Relaxed point defects in In3SeS2 (Cmcm)

Each is one defect in a periodic cell, named by the atoms that it adds and removes. Nearby atoms may have rearranged, and its site needn't be the most stable one. Unless it was free, the lattice is the bulk crystal's, which may come from another functional.

In in place of one S atom (In37S23Se12, charge +1), relaxed in r2SCAN+rVV10:
72
Lattice="5.8768 -10.1727 0 5.8768 10.1727 0 0 0 16.5743" pbc="T T T"
In 5.643 3.638 0.228
Se 5.954 -5.675 1.534
Se 5.84 7.795 1.544
S 7.872 -2.43 1.649
S 3.936 -2.307 1.577
S 1.981 1.149 1.645
S 9.736 1.094 1.579
Se 5.757 1.14 1.766
S 7.84 4.522 1.809
In 5.828 -8.003 2.764
In 8.112 -4.731 2.813
In 4 -4.496 2.838
In 5.896 -1.34 2.829
In 2.022 -1.151 2.752
In 9.73 -1.145 2.771
In 7.911 2.226 2.9
In 3.717 2.559 2.9
In 5.614 5.48 2.857
In 1.989 -1.136 5.542
In 5.83 -7.993 5.565
In 3.899 -4.503 5.616
In 7.861 -4.524 5.626
In 5.865 -1.221 5.617
In 9.718 -1.11 5.561
In 7.88 2.243 5.662
In 3.82 2.289 5.688
In 5.787 5.538 5.67
S 7.828 4.518 6.743
S 3.883 -2.265 6.772
S 7.838 -2.271 6.778
S 1.895 1.076 6.756
S 9.791 1.087 6.8
Se 5.853 7.904 6.808
Se 5.858 -5.705 6.884
Se 5.848 1.098 6.866
S 3.859 4.504 6.901
Se 5.854 -1.124 9.747
Se 5.876 5.728 9.717
Se 5.837 -7.871 9.775
S 3.916 -4.459 9.842
S 7.77 -4.454 9.825
S 1.967 -1.078 9.818
S 9.731 -1.063 9.84
S 3.878 2.28 9.818
S 7.821 2.297 9.81
In 5.859 1.205 10.946
In 7.868 4.542 10.943
In 3.842 4.554 10.877
In 5.851 8.057 10.949
In 5.851 -5.557 11.042
In 3.848 -2.237 11.038
In 7.852 -2.243 11.043
In 1.968 1.143 11.005
In 9.706 1.158 11.04
In 3.792 4.582 13.638
In 5.86 1.171 13.725
In 7.913 4.571 13.714
In 5.851 8.188 13.731
In 5.856 -5.551 13.842
In 3.844 -2.223 13.837
In 7.86 -2.232 13.842
In 1.921 1.147 13.793
In 9.71 1.182 13.847
S 3.902 2.343 14.868
Se 5.838 5.778 14.864
S 3.879 -4.472 15.005
S 7.851 -4.49 14.995
S 1.933 -1.054 15.019
S 9.764 -1.051 15.014
S 7.727 2.364 14.982
Se 5.845 -7.863 15.121
Se 5.854 -1.069 15.113

In in place of one S atom (In37S23Se12, charge +3), relaxed in r2SCAN+rVV10:
72
Lattice="5.8768 -10.1727 0 5.8768 10.1727 0 0 0 16.5743" pbc="T T T"
In 3.854 4.509 0.304
Se 5.91 -5.627 1.429
Se 5.845 1.208 1.448
Se 5.844 7.882 1.441
S 7.852 -2.283 1.544
S 3.916 -2.237 1.493
S 9.783 1.145 1.536
S 1.977 1.173 1.544
S 7.799 4.554 1.548
In 5.856 -7.946 2.723
In 3.88 -4.454 2.692
In 5.855 -1.16 2.696
In 2.011 -1.109 2.69
In 9.749 -1.075 2.736
In 7.89 2.309 2.734
In 7.716 -4.403 2.875
In 3.865 2.122 2.892
In 6.02 5.709 2.887
In 5.85 -7.95 5.513
In 3.883 -4.459 5.493
In 5.868 -1.158 5.507
In 2.005 -1.101 5.494
In 9.752 -1.075 5.519
In 7.889 2.285 5.519
In 7.867 -4.494 5.686
In 3.865 2.287 5.703
In 5.866 5.61 5.7
S 3.916 -2.235 6.677
S 7.834 -2.219 6.695
S 1.913 1.117 6.702
S 9.79 1.143 6.707
S 7.877 4.526 6.69
Se 5.829 -5.65 6.811
Se 5.907 1.131 6.818
S 3.903 4.53 6.801
Se 5.88 7.966 6.804
Se 5.97 5.673 9.718
Se 5.871 -7.937 9.816
S 7.766 -4.498 9.808
Se 5.88 -1.153 9.825
S 3.916 2.165 9.81
S 3.928 -4.539 9.917
S 9.795 -1.151 9.913
S 1.966 -1.145 9.921
S 7.846 2.238 9.911
In 3.88 4.486 10.712
In 5.888 -5.625 11.071
In 3.879 -2.303 11.088
In 7.883 -2.309 11.068
In 2.004 1.095 11.07
In 9.753 1.083 11.09
In 5.877 1.166 11.065
In 7.891 4.474 11.065
In 5.881 7.942 11.064
In 3.886 4.463 13.463
In 5.858 -5.653 13.881
In 3.879 -2.296 13.875
In 7.906 -2.256 13.874
In 1.97 1.093 13.873
In 9.751 1.086 13.885
In 5.922 1.171 13.871
In 7.948 4.433 13.87
In 5.864 8.019 13.869
S 7.982 -4.616 14.972
S 3.914 2.386 14.981
Se 5.775 5.568 15.022
S 3.928 -4.534 15.078
S 1.965 -1.136 15.066
Se 5.885 -1.141 15.148
S 9.795 -1.137 15.095
S 7.849 2.24 15.09
Se 5.875 -7.938 15.172

In in place of one S atom (In37S23Se12, charge -1), loosely relaxed in r2SCAN+rVV10:
72
Lattice="5.8768 -10.1727 0 5.8768 10.1727 0 0 0 16.5743" pbc="T T T"
In 3.799 4.631 0.501
Se 5.693 -5.701 1.531
S 3.903 -2.27 1.63
S 9.776 0.975 1.606
Se 5.755 1.205 1.624
S 7.985 4.451 1.586
Se 5.892 7.768 1.585
S 7.834 -2.476 1.706
S 2.028 1.205 1.699
In 5.792 5.201 2.649
In 5.823 -8.019 2.759
In 7.869 -4.912 2.793
In 9.751 -1.264 2.803
In 5.884 -1.204 2.771
In 1.986 -1.091 2.777
In 7.907 2.232 2.752
In 3.827 -4.48 2.88
In 3.816 2.682 2.978
In 5.919 5.597 5.477
In 5.863 -7.965 5.561
In 7.861 -4.505 5.58
In 5.889 -1.171 5.566
In 1.986 -1.085 5.569
In 9.753 -1.133 5.585
In 7.895 2.291 5.551
In 3.857 -4.497 5.653
In 3.869 2.306 5.73
S 9.79 1.113 6.74
S 7.825 -2.253 6.774
S 3.914 -2.226 6.757
S 1.906 1.122 6.81
S 7.84 4.485 6.797
S 3.941 4.592 6.811
Se 5.889 7.911 6.845
Se 5.855 -5.68 6.884
Se 5.932 1.121 6.877
Se 5.889 -7.919 9.737
Se 5.852 -1.113 9.74
Se 5.936 5.687 9.693
S 3.933 -4.485 9.843
S 7.806 -4.484 9.811
S 9.802 -1.1 9.799
S 3.925 2.24 9.817
S 7.851 2.252 9.843
S 2.003 -1.101 9.859
In 3.896 4.526 10.834
In 5.874 -5.608 10.996
In 7.882 -2.238 10.964
In 2.005 1.129 11.032
In 9.771 1.112 11.022
In 5.89 1.186 11.019
In 7.902 4.5 10.986
In 5.886 7.997 10.967
In 3.89 -2.271 11.052
In 3.905 4.549 13.596
In 7.871 -2.189 13.748
In 5.848 -5.598 13.784
In 3.893 -2.249 13.843
In 2.005 1.142 13.826
In 9.775 1.13 13.817
In 5.896 1.202 13.818
In 7.936 4.507 13.772
In 5.902 8.037 13.757
S 7.866 -4.478 14.828
S 3.932 2.379 14.945
S 3.929 -4.494 14.999
S 1.966 -1.092 15
S 9.804 -1.114 14.969
S 7.855 2.285 14.983
Se 5.889 5.683 14.954
Se 5.886 -7.887 15.106
Se 5.897 -1.092 15.115

In in place of one S atom (In37S23Se12, charge -3), loosely relaxed in r2SCAN+rVV10:
72
Lattice="5.8768 -10.1727 0 5.8768 10.1727 0 0 0 16.5743" pbc="T T T"
In 3.788 4.442 0.656
Se 5.892 1.096 1.54
Se 5.898 7.937 1.533
Se 5.865 -5.595 1.574
S 7.785 -2.139 1.617
S 7.903 4.536 1.635
S 3.915 -2.254 1.711
S 1.944 1.047 1.655
S 9.817 1.17 1.657
In 8.128 -4.521 2.648
In 5.611 5.4 2.595
In 9.762 -1.109 2.749
In 3.855 2.515 2.695
In 5.94 -7.917 2.771
In 3.873 -4.518 2.848
In 7.854 2.313 2.766
In 1.958 -1.132 2.853
In 5.876 -1.144 2.856
In 5.905 5.617 5.426
In 7.857 -4.474 5.47
In 9.754 -1.114 5.549
In 3.878 2.224 5.509
In 5.909 -7.945 5.567
In 3.864 -4.517 5.624
In 5.895 -1.165 5.634
In 1.97 -1.103 5.628
In 7.859 2.302 5.565
S 9.799 1.141 6.709
S 3.919 4.52 6.666
S 3.911 -2.257 6.781
S 7.864 -2.244 6.788
S 1.934 1.124 6.816
S 7.82 4.508 6.792
Se 5.888 -5.656 6.884
Se 5.91 1.14 6.911
Se 5.843 7.91 6.872
Se 5.894 -7.915 9.689
Se 5.851 -1.153 9.738
Se 5.902 5.652 9.733
S 9.787 -1.117 9.784
S 7.844 2.247 9.793
S 3.921 -4.513 9.866
S 7.835 -4.521 9.861
S 1.993 -1.149 9.859
S 3.911 2.235 9.866
In 5.872 -5.634 11.016
In 7.885 -2.253 10.988
In 1.968 1.09 11.031
In 9.768 1.113 10.973
In 5.91 1.16 11.003
In 3.901 4.494 10.954
In 7.886 4.466 11.019
In 5.861 7.982 10.994
In 3.885 -2.294 11.062
In 3.889 4.497 13.731
In 5.868 -5.618 13.813
In 3.886 -2.3 13.85
In 7.852 -2.262 13.771
In 2.044 1.092 13.822
In 9.77 1.118 13.765
In 5.845 1.157 13.797
In 7.859 4.538 13.818
In 5.914 7.928 13.791
S 7.856 -4.518 14.934
S 9.801 -1.13 14.915
S 7.839 2.256 14.927
S 3.928 -4.539 15.02
S 1.967 -1.14 14.997
S 3.927 2.315 15.022
Se 5.884 -7.933 15.079
Se 5.885 -1.133 15.103
Se 5.82 5.628 15.134

In in place of one S atom (In37S23Se12, charge +2, atomic moments summing to 0.6 μB), loosely relaxed in r2SCAN+rVV10:
72
Lattice="5.8768 -10.1727 0 5.8768 10.1727 0 0 0 16.5743" pbc="T T T"
In 5.589 3.613 0.242
Se 5.955 -5.657 1.515
S 3.935 -2.303 1.535
Se 5.863 7.798 1.517
S 7.894 -2.402 1.598
S 9.767 1.104 1.559
S 2.016 1.172 1.613
Se 5.823 1.124 1.701
S 7.804 4.483 1.737
In 5.857 -7.994 2.74
In 2.037 -1.134 2.727
In 9.759 -1.133 2.747
In 8.014 -4.626 2.841
In 3.953 -4.495 2.781
In 5.904 -1.354 2.78
In 7.944 2.216 2.894
In 3.792 2.495 2.878
In 5.67 5.509 2.865
In 5.832 -7.995 5.538
In 1.999 -1.123 5.52
In 9.738 -1.104 5.539
In 3.863 -4.5 5.574
In 5.858 -1.219 5.575
In 7.874 -4.519 5.678
In 7.895 2.244 5.658
In 3.828 2.3 5.687
In 5.82 5.57 5.682
S 3.888 -2.27 6.738
S 7.84 -2.253 6.746
S 1.903 1.092 6.731
S 7.834 4.513 6.749
Se 5.838 -5.689 6.834
Se 5.851 1.096 6.835
S 9.807 1.087 6.789
Se 5.869 7.931 6.808
S 3.883 4.512 6.879
Se 5.849 -1.13 9.747
Se 5.871 5.722 9.729
Se 5.832 -7.876 9.809
S 3.916 -4.462 9.843
S 7.762 -4.459 9.819
S 3.862 2.269 9.826
S 7.826 2.29 9.821
S 1.95 -1.084 9.871
S 9.747 -1.068 9.896
In 5.854 1.201 10.939
In 3.83 4.548 10.873
In 7.872 4.538 10.944
In 1.966 1.145 11.046
In 5.852 8.023 11.005
In 5.847 -5.554 11.053
In 7.841 -2.252 11.05
In 3.854 -2.245 11.052
In 9.699 1.162 11.078
In 3.764 4.577 13.632
In 5.856 1.167 13.719
In 7.908 4.556 13.716
In 3.84 -2.226 13.85
In 7.846 -2.237 13.848
In 1.906 1.144 13.848
In 5.838 8.164 13.802
In 5.842 -5.549 13.851
In 9.691 1.18 13.898
S 3.922 2.36 14.9
Se 5.819 5.707 14.911
S 3.86 -4.478 15.016
S 7.842 -4.496 15.005
S 7.681 2.377 15.023
S 1.931 -1.065 15.057
Se 5.848 -1.063 15.119
S 9.743 -1.061 15.051
Se 5.83 -7.856 15.156

In in place of one S atom (In37S23Se12, charge -2, atomic moments summing to 0.6 μB), loosely relaxed in r2SCAN+rVV10:
72
Lattice="5.8768 -10.1727 0 5.8768 10.1727 0 0 0 16.5743" pbc="T T T"
In 3.801 4.531 0.591
Se 5.754 -5.669 1.557
S 9.785 1.043 1.633
Se 5.811 1.133 1.588
S 7.945 4.471 1.608
Se 5.896 7.85 1.568
S 3.9 -2.275 1.677
S 7.79 -2.324 1.673
S 1.978 1.125 1.678
In 5.712 5.286 2.615
In 7.979 -4.76 2.729
In 5.859 -7.988 2.771
In 5.871 -1.187 2.822
In 9.743 -1.214 2.784
In 1.968 -1.11 2.817
In 7.875 2.25 2.76
In 3.827 2.606 2.835
In 3.835 -4.508 2.874
In 5.906 5.596 5.448
In 7.848 -4.501 5.537
In 5.875 -7.97 5.57
In 3.848 -4.52 5.648
In 5.878 -1.186 5.607
In 1.975 -1.105 5.6
In 9.745 -1.137 5.575
In 3.862 2.266 5.616
In 7.867 2.282 5.559
S 9.782 1.115 6.733
S 3.926 4.551 6.744
S 3.9 -2.257 6.781
S 7.835 -2.259 6.79
S 1.917 1.115 6.814
S 7.819 4.48 6.799
Se 5.859 -5.684 6.892
Se 5.906 1.119 6.888
Se 5.863 7.897 6.859
Se 5.9 -7.9 9.71
Se 5.859 -1.12 9.731
Se 5.915 5.679 9.709
S 3.935 -4.486 9.847
S 7.833 -4.491 9.831
S 9.807 -1.097 9.787
S 3.927 2.252 9.835
S 7.854 2.268 9.814
S 2.005 -1.111 9.852
In 3.9 4.516 10.906
In 5.883 -5.602 11.002
In 7.893 -2.232 10.967
In 1.996 1.123 11.027
In 9.777 1.127 10.99
In 5.908 1.186 11.006
In 7.899 4.503 10.991
In 5.885 7.999 10.974
In 3.896 -2.268 11.051
In 3.905 4.536 13.679
In 5.873 -5.592 13.797
In 3.898 -2.259 13.843
In 7.872 -2.214 13.752
In 2.039 1.129 13.82
In 9.781 1.139 13.785
In 5.875 1.184 13.803
In 7.916 4.522 13.783
In 5.914 8.014 13.767
S 7.869 -4.48 14.889
S 9.808 -1.105 14.941
S 3.935 -4.504 15.001
S 1.974 -1.104 14.999
S 7.853 2.279 14.952
S 3.94 2.354 14.986
Se 5.886 5.682 15.016
Se 5.895 -7.896 15.087
Se 5.902 -1.107 15.107

Se in place of one In atom (In35S24Se13, charge +1), loosely relaxed in r2SCAN+rVV10:
72
Lattice="5.8768 -10.1727 0 5.8768 10.1727 0 0 0 16.5743" pbc="T T T"
Se 5.901 -5.636 1.427
Se 5.894 7.987 1.428
Se 5.889 1.037 1.527
S 9.786 1.146 1.544
S 7.826 4.53 1.541
S 3.917 -2.288 1.564
S 7.821 -2.195 1.553
S 1.939 1.041 1.698
S 3.915 4.774 1.651
Se 3.829 2.325 2.357
In 3.888 -4.532 2.732
In 9.759 -1.091 2.737
In 7.905 2.324 2.749
In 5.802 -7.892 2.766
In 7.795 -4.396 2.778
In 5.853 -1.274 2.819
In 2.016 -1.245 2.836
In 5.961 5.716 2.765
In 3.881 2.282 5.308
In 5.812 -7.911 5.543
In 3.883 -4.51 5.545
In 7.798 -4.449 5.544
In 9.751 -1.104 5.532
In 7.904 2.311 5.53
In 5.941 5.665 5.535
In 1.995 -1.179 5.6
In 5.859 -1.232 5.591
S 2.004 1.175 6.515
S 3.914 4.482 6.486
S 9.777 1.13 6.722
Se 5.811 1.174 6.665
S 7.839 4.522 6.729
S 3.912 -2.293 6.775
S 7.85 -2.241 6.754
Se 5.869 -5.641 6.862
Se 5.844 7.931 6.872
Se 5.886 -7.937 9.759
Se 5.886 -1.135 9.753
S 3.92 2.247 9.849
Se 5.873 5.627 9.756
S 3.921 -4.536 9.868
S 7.849 -4.535 9.86
S 1.967 -1.143 9.86
S 9.799 -1.143 9.868
S 7.843 2.243 9.853
In 5.888 -5.621 11.032
In 3.889 -2.291 11.03
In 7.88 -2.295 11.034
In 2.013 1.094 11.036
In 9.758 1.096 11.037
In 5.879 1.173 11.033
In 3.88 4.475 11.041
In 7.879 4.48 11.032
In 5.884 7.94 11.032
In 5.886 -5.622 13.825
In 3.885 -2.29 13.821
In 7.88 -2.294 13.827
In 2.014 1.095 13.825
In 9.758 1.099 13.83
In 5.876 1.17 13.827
In 3.879 4.484 13.832
In 7.881 4.482 13.825
In 5.885 7.942 13.826
S 3.923 -4.531 14.99
S 7.84 -4.532 15.002
S 1.969 -1.141 14.999
S 9.799 -1.143 14.995
S 7.836 2.243 15.009
S 3.92 2.25 15.023
Se 5.891 -7.936 15.105
Se 5.882 -1.139 15.104
Se 5.881 5.631 15.103

Se in place of one In atom (In35S24Se13, charge -1), relaxed in r2SCAN+rVV10:
72
Lattice="5.8768 -10.1727 0 5.8768 10.1727 0 0 0 16.5743" pbc="T T T"
S 9.479 0.902 1.133
S 2.004 1.093 1.332
Se 5.84 1.117 1.444
Se 5.889 7.847 1.444
S 3.934 -2.311 1.543
S 7.769 -2.438 1.587
S 3.924 4.518 1.594
S 7.905 4.507 1.589
Se 5.904 -5.919 1.903
In 9.724 -1.056 2.527
In 1.99 -0.983 2.565
In 3.753 2.189 2.613
In 7.988 2.173 2.601
In 5.873 -1.179 2.693
In 5.917 5.561 2.735
In 3.858 -4.463 2.818
In 7.98 -4.545 2.907
Se 5.335 -7.658 3.417
In 9.81 -1.026 5.342
In 2.001 -1.023 5.372
In 3.914 2.322 5.413
In 7.881 2.299 5.39
In 5.891 -1.131 5.492
In 5.919 5.634 5.522
In 3.88 -4.416 5.589
In 7.97 -4.418 5.666
In 5.925 -7.703 5.933
S 3.885 -2.137 6.676
S 7.923 -2.12 6.666
S 2.024 1.181 6.688
S 9.789 1.165 6.655
S 3.996 4.515 6.734
S 7.864 4.507 6.685
Se 5.897 7.994 6.708
Se 5.893 1.182 6.756
Se 5.908 -5.365 7.024
Se 5.887 -1.157 9.746
Se 5.889 5.63 9.73
Se 5.883 -7.95 9.785
S 3.915 -4.531 9.877
S 7.861 -4.536 9.885
S 1.974 -1.14 9.879
S 9.804 -1.138 9.878
S 3.912 2.231 9.884
S 7.857 2.231 9.881
In 5.884 -5.623 11.031
In 3.893 -2.291 11.047
In 7.885 -2.289 11.043
In 5.885 1.146 11.035
In 3.908 4.478 11.037
In 7.872 4.481 11.032
In 5.89 7.93 11.023
In 2.006 1.084 11.089
In 9.761 1.084 11.089
In 5.88 -5.659 13.818
In 3.897 -2.316 13.839
In 7.873 -2.328 13.831
In 5.874 1.137 13.828
In 3.884 4.47 13.825
In 7.878 4.478 13.818
In 5.889 7.903 13.809
In 1.994 1.082 13.89
In 9.764 1.079 13.888
S 3.932 -4.562 14.997
S 7.829 -4.57 15
S 1.961 -1.186 14.991
S 9.807 -1.197 14.978
S 3.933 2.245 15
S 7.819 2.25 14.984
Se 5.891 -1.169 15.114
Se 5.881 5.608 15.102
Se 5.878 -7.929 15.153

Se in place of one In atom (In35S24Se13, charge -3), loosely relaxed in r2SCAN+rVV10:
72
Lattice="5.8768 -10.1727 0 5.8768 10.1727 0 0 0 16.5743" pbc="T T T"
S 1.696 0.895 1.078
S 3.956 4.816 1.106
Se 5.801 1.136 1.413
Se 5.943 -5.662 1.564
S 3.965 -2.309 1.588
S 7.854 -2.271 1.589
S 9.891 1.172 1.619
S 7.874 4.484 1.571
Se 5.964 7.846 1.6
In 2.095 -0.936 2.617
In 7.815 2.158 2.595
In 5.75 5.409 2.629
In 6.29 -8.021 2.744
In 8.118 -4.652 2.694
In 3.895 -4.538 2.749
In 5.924 -1.082 2.653
In 9.788 -1.09 2.654
Se 3.213 2.693 3.636
In 5.856 -1.166 5.45
In 2.009 -1.037 5.422
In 7.819 2.256 5.407
In 5.797 5.501 5.432
In 5.826 -8.058 5.492
In 3.852 -4.51 5.521
In 7.942 -4.475 5.468
In 9.702 -1.1 5.452
In 3.67 2.338 6.024
Se 5.881 7.879 6.645
Se 5.902 -5.672 6.717
S 3.89 -2.249 6.66
S 7.8 -2.221 6.702
S 9.692 1.111 6.71
S 7.805 4.487 6.657
Se 5.855 1.12 6.828
S 1.751 0.997 6.947
S 3.906 4.687 6.938
Se 5.902 -1.135 9.75
Se 5.898 -7.921 9.769
S 3.935 -4.52 9.832
Se 5.899 5.648 9.762
S 7.858 -4.516 9.905
S 1.992 -1.134 9.905
S 9.821 -1.13 9.869
S 7.848 2.247 9.891
S 3.93 2.262 9.926
In 5.878 -5.607 11.031
In 3.922 -2.299 11.041
In 7.905 4.504 11.029
In 5.898 7.951 11.049
In 7.898 -2.265 11.051
In 2.002 1.104 11.09
In 9.78 1.105 11.054
In 5.898 1.152 11.071
In 3.909 4.518 11.08
In 5.871 -5.626 13.815
In 3.936 -2.301 13.828
In 7.89 -2.264 13.844
In 9.786 1.111 13.848
In 7.907 4.51 13.816
In 5.909 7.951 13.84
In 2.013 1.107 13.893
In 5.896 1.165 13.875
In 3.907 4.517 13.879
S 3.942 -4.529 15.007
S 7.818 -4.515 14.965
S 2.008 -1.164 14.984
S 9.826 -1.132 15.009
S 3.942 2.271 15.014
S 7.866 2.273 14.992
Se 5.885 -7.903 15.132
Se 5.9 -1.141 15.144
Se 5.933 5.653 15.11

Se in place of one In atom (In35S24Se13, charge -2, atomic moments summing to 0.6 μB), relaxed in r2SCAN+rVV10:
72
Lattice="5.8768 -10.1727 0 5.8768 10.1727 0 0 0 16.5743" pbc="T T T"
S 3.853 4.902 1.114
S 1.876 1.074 1.311
Se 5.825 -5.633 1.493
Se 5.681 1.168 1.547
Se 5.893 7.89 1.519
S 3.895 -2.286 1.598
S 7.747 -2.184 1.599
S 9.751 1.143 1.558
S 7.766 4.488 1.612
In 5.997 -8.032 2.601
In 7.965 -4.539 2.602
In 1.984 -0.963 2.627
In 3.808 -4.519 2.75
In 9.753 -1.111 2.67
In 7.769 2.209 2.697
In 5.653 5.432 2.684
In 5.804 -1.112 2.766
Se 4.196 2.715 3.501
In 5.937 -7.985 5.409
In 7.949 -4.541 5.414
In 2.024 -1.079 5.428
In 3.859 -4.508 5.526
In 5.883 -1.196 5.547
In 9.768 -1.099 5.467
In 7.875 2.247 5.483
In 5.836 5.612 5.462
In 3.985 2.258 5.947
S 7.868 -2.302 6.649
Se 5.914 -5.664 6.714
S 3.894 -2.265 6.7
S 9.849 1.142 6.651
S 7.805 4.498 6.662
S 1.926 1.091 6.769
S 3.923 4.624 6.844
Se 5.908 7.949 6.753
Se 6.045 1.033 6.98
Se 5.892 -7.943 9.756
S 3.921 -4.537 9.84
Se 5.881 -1.17 9.774
Se 5.886 5.63 9.773
S 7.846 -4.539 9.898
S 1.974 -1.149 9.892
S 9.796 -1.146 9.868
S 3.92 2.244 9.906
S 7.856 2.235 9.889
In 5.868 -5.631 11.026
In 5.892 1.144 11.048
In 7.894 4.484 11.034
In 5.879 7.941 11.044
In 3.888 -2.317 11.054
In 7.887 -2.296 11.057
In 1.997 1.087 11.076
In 9.78 1.087 11.053
In 3.892 4.491 11.078
In 5.853 -5.628 13.812
In 3.888 -2.305 13.844
In 7.868 -2.274 13.846
In 9.766 1.094 13.845
In 5.872 1.162 13.843
In 7.88 4.489 13.819
In 5.884 7.947 13.84
In 2 1.098 13.877
In 3.882 4.502 13.877
S 3.913 -4.542 15.006
S 7.797 -4.526 14.967
S 1.972 -1.158 15.005
S 9.798 -1.145 15.013
S 7.838 2.249 14.994
S 3.926 2.255 15.013
Se 5.871 -7.915 15.119
Se 5.87 -1.136 15.13
Se 5.907 5.642 15.103

Se in place of one S atom (In36S23Se13, charge -2), relaxed in r2SCAN+rVV10:
72
Lattice="5.8768 -10.1727 0 5.8768 10.1727 0 0 0 16.5743" pbc="T T T"
Se 3.547 4.333 1.049
Se 5.637 -5.66 1.509
Se 5.826 1.098 1.509
Se 5.806 7.876 1.462
S 7.76 -2.267 1.589
S 1.822 1.026 1.597
S 9.691 1.113 1.621
S 7.695 4.522 1.577
S 3.812 -2.293 1.662
In 7.78 -4.578 2.656
In 9.718 -1.158 2.749
In 3.746 2.28 2.659
In 5.793 -7.967 2.758
In 1.855 -1.205 2.847
In 5.8 -1.213 2.774
In 7.79 2.334 2.78
In 5.477 5.444 2.75
In 3.641 -4.518 2.878
In 8.111 -4.492 5.437
In 3.977 2.462 5.448
In 6.438 5.913 5.431
In 5.891 -1.169 5.546
In 9.821 -1.079 5.538
In 5.947 -7.92 5.552
In 3.977 -4.526 5.638
In 2.003 -1.047 5.617
In 7.93 2.361 5.576
S 4.23 4.684 6.573
S 7.878 -2.261 6.652
S 3.943 -2.234 6.743
S 9.841 1.166 6.701
S 2.09 1.265 6.691
Se 6.112 -5.617 6.807
Se 5.888 1.17 6.762
S 8.07 4.434 6.944
Se 5.877 8.142 6.991
Se 5.862 -7.939 9.735
Se 5.878 -1.154 9.709
Se 5.871 5.632 9.735
S 3.922 -4.532 9.866
S 7.84 -4.533 9.877
S 1.97 -1.147 9.876
S 9.783 -1.148 9.871
S 3.916 2.245 9.86
S 7.838 2.229 9.86
In 5.877 -5.636 11.024
In 3.9 -2.29 11.026
In 7.857 -2.28 11.027
In 1.987 1.102 11.024
In 5.879 1.135 11.01
In 9.756 1.088 11.04
In 3.888 4.483 11.03
In 7.868 4.48 11.005
In 5.873 7.935 11.021
In 5.853 -5.643 13.815
In 3.875 -2.3 13.812
In 7.841 -2.277 13.804
In 1.975 1.073 13.811
In 5.879 1.114 13.794
In 9.757 1.088 13.826
In 3.872 4.469 13.819
In 7.864 4.467 13.797
In 5.864 7.934 13.813
S 7.814 -4.528 14.942
S 3.92 2.208 14.946
S 3.895 -4.542 14.972
S 1.95 -1.164 14.98
S 9.775 -1.158 14.979
S 7.82 2.232 14.974
Se 5.878 -7.939 15.117
Se 5.857 -1.162 15.12
Se 5.877 5.624 15.08

S in place of one In atom (In35S25Se12, charge +1), loosely relaxed in r2SCAN+rVV10:
72
Lattice="5.8768 -10.1727 0 5.8768 10.1727 0 0 0 16.5743" pbc="T T T"
S 3.93 4.784 1.272
Se 5.873 -5.608 1.386
Se 5.936 8.113 1.414
S 7.789 -2.077 1.53
S 7.854 4.558 1.5
S 3.919 -2.244 1.575
S 9.789 1.221 1.576
Se 5.557 1.242 1.802
S 2.274 1.222 2.007
In 7.972 -4.435 2.517
In 5.801 5.676 2.52
In 3.888 -4.495 2.72
In 9.76 -1.048 2.715
In 5.809 -7.782 2.81
In 7.904 2.419 2.777
In 2.032 -1.227 2.881
In 5.842 -1.249 2.854
S 3.853 1.982 3.103
In 7.836 -4.518 5.312
In 5.919 5.593 5.32
In 3.886 -4.533 5.532
In 9.748 -1.135 5.503
In 5.815 -7.938 5.587
In 1.967 -1.272 5.641
In 5.879 -1.311 5.626
In 7.908 2.295 5.554
In 3.876 2.081 5.917
S 3.919 4.459 6.452
S 7.887 -2.372 6.68
S 1.845 1.018 6.734
S 9.774 1.093 6.73
S 7.798 4.531 6.669
Se 5.932 -5.626 6.792
S 3.915 -2.34 6.806
Se 5.792 7.793 6.807
Se 5.989 1.031 6.862
Se 5.873 -7.923 9.746
S 1.968 -1.146 9.844
Se 5.888 -1.147 9.761
S 9.794 -1.135 9.849
S 7.849 2.249 9.846
S 3.921 2.266 9.836
Se 5.875 5.626 9.753
S 3.921 -4.533 9.855
S 7.85 -4.533 9.865
In 5.883 -5.613 11.027
In 3.882 -2.295 11.031
In 7.891 -2.294 11.036
In 2.005 1.1 11.004
In 9.758 1.098 11.034
In 5.882 1.176 11.014
In 7.883 4.485 11.028
In 5.878 7.945 11.014
In 3.883 4.494 11.057
In 5.877 -5.613 13.817
In 3.886 -2.269 13.823
In 7.869 -2.262 13.828
In 2.017 1.119 13.79
In 9.752 1.113 13.828
In 5.865 1.194 13.804
In 7.889 4.494 13.816
In 5.889 7.976 13.805
In 3.879 4.51 13.854
S 3.924 -4.511 14.986
S 7.817 -4.504 14.983
S 1.971 -1.107 14.981
S 9.8 -1.126 14.99
S 3.914 2.262 15.002
S 7.823 2.253 15.005
Se 5.897 -7.931 15.096
Se 5.872 -1.099 15.108
Se 5.906 5.668 15.073
